Relaxed structures from a DFT study of gaseous SF3Br; name: bromotrifluorosulfur

They can include metastable forms and fragments. An ion may have rearranged or come apart. Learned potentials proposed many of the starting structures.

The neutral form of SF3Br (1 Br, 3 F and 1 S atoms, singlet), relaxed in ωB97X-D3(BJ):
5
pbc="F F F"
S 0.182 0.428 -0.204
F 1.643 -0.365 -0.327
F -0.398 -0.672 -1.161
F -1.373 1.023 -0.098
Br -0.054 -0.415 1.79

The cation of SF3Br (1 Br, 3 F and 1 S atoms, charge +1, doublet), relaxed in ωB97X-D3(BJ):
5
pbc="F F F"
S 0.045 0.197 -0.477
F 0.846 -1.009 -0.046
F -0.254 -0.258 -1.897
F -1.295 -0.151 0.129
Br 0.657 1.222 2.292

The anion of SF3Br (1 Br, 3 F and 1 S atoms, charge -1, doublet), relaxed in ωB97X-D3(BJ):
5
pbc="F F F"
S 0.429 0.401 0.22
F 1.653 -0.561 -0.528
F -0.172 0.612 -1.247
F -0.857 1.402 0.785
Br -1.053 -1.855 0.77
